Relaxed structures: Fm-3m Rh(110) on I4/m Nb21S8(110)

8 cells of Rh(110) on 2 of Nb21S8(110), with [1-1-1] along [001]; the film is strained by +3.0% and −4.8% in the plane and +1.5% along its normal. The learned potential PET-MAD placed the film on the substrate, for up to three pairs of terminations. DFT then relaxed up to 6 Å on each side of the interface, with the rest of the substrate held and the rest of the film rigid, and the same atoms of each slab alone.

The interface (Nb42Rh72S16), relaxed in r2SCAN+rVV10:
130
Lattice="-6.7184 0 0 1.6796 -11.8796 0 0 0 38.4" pbc="T T F"
S -5.037 -1.007 7.63
S -1.678 -1.007 7.63
Nb -3.358 -4.745 8.035
Nb 0.001 -4.745 8.035
Nb -5.034 -11.038 8.188
Nb -1.675 -11.038 8.188
S -5.041 -6.574 8.436
S -1.681 -6.574 8.436
S -3.358 -9.427 9.113
S 0.001 -9.427 9.113
Nb -3.355 -2.261 9.111
Nb 0.004 -2.261 9.111
Nb -3.355 -11.869 10.055
Nb 0.004 -11.869 10.055
Nb -5.039 -4.656 10.107
Nb -1.68 -4.656 10.107
Nb -3.361 -7.243 10.242
Nb -0.002 -7.243 10.242
S -5.037 -2.374 11.005
S -1.678 -2.374 11.005
Nb -5.04 -9.685 11.078
Nb -1.68 -9.685 11.078
S -3.359 -5.045 12.017
S 0 -5.045 12.017
Nb -3.357 -1.013 12.35
Nb 0.002 -1.013 12.35
S -3.359 -10.989 12.494
S 0.001 -10.989 12.494
Nb -5.038 -6.787 12.521
Nb -1.678 -6.787 12.521
Nb -5.039 -3.526 13.206
Nb -1.68 -3.526 13.206
Nb -3.341 -8.818 13.585
Nb 0.013 -8.805 13.594
Nb -0.016 -5.581 14.541
Nb -3.399 -5.595 14.557
Nb -5.045 -0.099 14.739
Nb -1.658 -0.092 14.763
S -5.05 -10.077 15.073
S -1.628 -10.094 15.07
Nb -3.387 -2.313 15.258
Nb 0.022 -2.333 15.289
Nb -5.112 -7.519 15.682
Nb -1.71 -7.535 15.701
Nb -1.699 -4.338 16.363
Nb -5.05 -4.346 16.525
Nb -3.342 -9.579 16.745
Nb 0.018 -9.522 16.893
S -1.731 -1.718 16.976
S -5.046 -1.817 17.081
Nb -1.754 -11.781 17.573
Nb -0.019 -0.026 17.647
Nb -3.634 -6.553 17.661
Nb -0.163 -6.214 17.689
Rh -2.429 -4.481 18.705
Nb 0 -3.076 18.676
Rh -4.434 -9.651 18.969
Nb -1.802 -8.614 18.989
Rh -4.91 -4.633 19.402
Rh -0.242 -10.472 19.472
Rh -2.822 -11.502 19.751
Nb 1.02 -7.74 19.753
Nb -2.916 -2.322 20.048
Rh -0.435 -0.857 20.022
Rh -3.065 -6.759 20.122
Rh -0.612 -5.492 20.109
Rh -4.985 -1.765 21.242
Rh -3.109 -9.162 21.317
Rh -0.591 -3.154 21.276
Rh -0.869 -7.733 21.423
Rh -2.876 -4.571 21.417
Rh 1.369 -10.562 21.483
Rh -2.599 -0.16 21.473
Rh -5.162 -6.051 21.586
Rh -3.195 -11.362 22.733
Rh -5.321 -8.333 22.725
Rh -2.79 -2.389 22.741
Rh -0.892 -9.827 22.813
Rh -3.035 -6.895 22.842
Rh -0.717 -5.355 22.79
Rh -5.096 -3.825 22.806
Rh -0.448 -0.954 22.785
Rh 1.315 -10.574 24.131
Rh -3.095 -9.121 24.131
Rh -2.896 -4.627 24.144
Rh -2.683 -0.189 24.139
Rh -0.786 -7.603 24.151
Rh -5.23 -6.12 24.163
Rh -0.586 -3.148 24.17
Rh -4.974 -1.652 24.162
Rh -3.202 -11.319 25.521
Rh -0.892 -9.834 25.521
Rh -5.301 -8.349 25.521
Rh -2.992 -6.864 25.521
Rh -0.682 -5.379 25.521
Rh -5.091 -3.894 25.521
Rh -2.782 -2.409 25.521
Rh -0.472 -0.924 25.521
Rh 1.311 -10.577 26.827
Rh -3.098 -9.092 26.827
Rh -0.789 -7.607 26.827
Rh -5.198 -6.122 26.827
Rh -2.888 -4.637 26.827
Rh -0.579 -3.152 26.827
Rh -4.988 -1.667 26.827
Rh -2.678 -0.182 26.827
Rh -3.2 -11.319 28.212
Rh -0.89 -9.834 28.212
Rh -5.299 -8.349 28.212
Rh -2.99 -6.865 28.212
Rh -0.68 -5.38 28.212
Rh -5.089 -3.895 28.212
Rh -2.78 -2.41 28.212
Rh -0.47 -0.925 28.212
Rh 1.312 -10.578 29.586
Rh -3.097 -9.093 29.586
Rh -0.787 -7.608 29.586
Rh -5.196 -6.123 29.586
Rh -2.887 -4.638 29.586
Rh -0.577 -3.153 29.586
Rh -4.986 -1.668 29.586
Rh -2.677 -0.183 29.586
Rh -3.2 -11.322 30.82
Rh -0.891 -9.837 30.82
Rh -5.3 -8.352 30.82
Rh -2.99 -6.867 30.82
Rh -0.681 -5.382 30.82
Rh -5.09 -3.897 30.82
Rh -2.78 -2.412 30.82
Rh -0.471 -0.927 30.82

The strained slab of Fm-3m Rh(110) alone (Rh72), relaxed in r2SCAN+rVV10:
72
Lattice="-6.7184 0 0 1.6796 -11.8796 0 0 0 24" pbc="T T F"
Rh -3.273 -11.319 6.688
Rh -0.964 -9.834 6.688
Rh -5.372 -8.349 6.688
Rh -3.063 -6.864 6.688
Rh -0.754 -5.379 6.688
Rh -5.163 -3.894 6.688
Rh -2.853 -2.409 6.688
Rh -0.544 -0.924 6.688
Rh 1.241 -10.576 7.939
Rh -3.168 -9.091 7.939
Rh -0.858 -7.606 7.939
Rh -5.267 -6.121 7.939
Rh -2.958 -4.636 7.939
Rh -0.649 -3.151 7.939
Rh -5.057 -1.666 7.939
Rh -2.748 -0.181 7.939
Rh -3.273 -11.318 9.285
Rh -0.963 -9.833 9.285
Rh -5.372 -8.348 9.285
Rh -3.063 -6.863 9.285
Rh -0.753 -5.378 9.285
Rh -5.162 -3.893 9.285
Rh -2.853 -2.409 9.285
Rh -0.544 -0.924 9.285
Rh 1.241 -10.575 10.679
Rh -3.168 -9.09 10.679
Rh -0.858 -7.605 10.679
Rh -5.267 -6.12 10.679
Rh -2.958 -4.635 10.679
Rh -0.648 -3.151 10.679
Rh -5.057 -1.666 10.679
Rh -2.748 -0.181 10.679
Rh -3.273 -11.318 12.011
Rh -0.963 -9.832 12.011
Rh -5.372 -8.348 12.011
Rh -3.063 -6.863 12.011
Rh -0.753 -5.378 12.011
Rh -5.162 -3.893 12.011
Rh -2.853 -2.408 12.011
Rh -0.543 -0.923 12.011
Rh 1.24 -10.575 13.318
Rh -3.169 -9.09 13.318
Rh -0.86 -7.605 13.318
Rh -5.269 -6.12 13.318
Rh -2.959 -4.635 13.318
Rh -0.65 -3.15 13.318
Rh -5.059 -1.666 13.318
Rh -2.749 -0.18 13.318
Rh -3.271 -11.318 14.703
Rh -0.961 -9.833 14.703
Rh -5.37 -8.348 14.703
Rh -3.061 -6.863 14.703
Rh -0.751 -5.378 14.703
Rh -5.16 -3.893 14.703
Rh -2.851 -2.408 14.703
Rh -0.542 -0.923 14.703
Rh 1.241 -10.576 16.077
Rh -3.168 -9.091 16.077
Rh -0.858 -7.607 16.077
Rh -5.267 -6.122 16.077
Rh -2.958 -4.637 16.077
Rh -0.648 -3.152 16.077
Rh -5.057 -1.667 16.077
Rh -2.748 -0.182 16.077
Rh -3.271 -11.32 17.311
Rh -0.962 -9.835 17.311
Rh -5.371 -8.351 17.311
Rh -3.061 -6.866 17.311
Rh -0.752 -5.381 17.311
Rh -5.161 -3.896 17.311
Rh -2.851 -2.411 17.311
Rh -0.542 -0.926 17.311
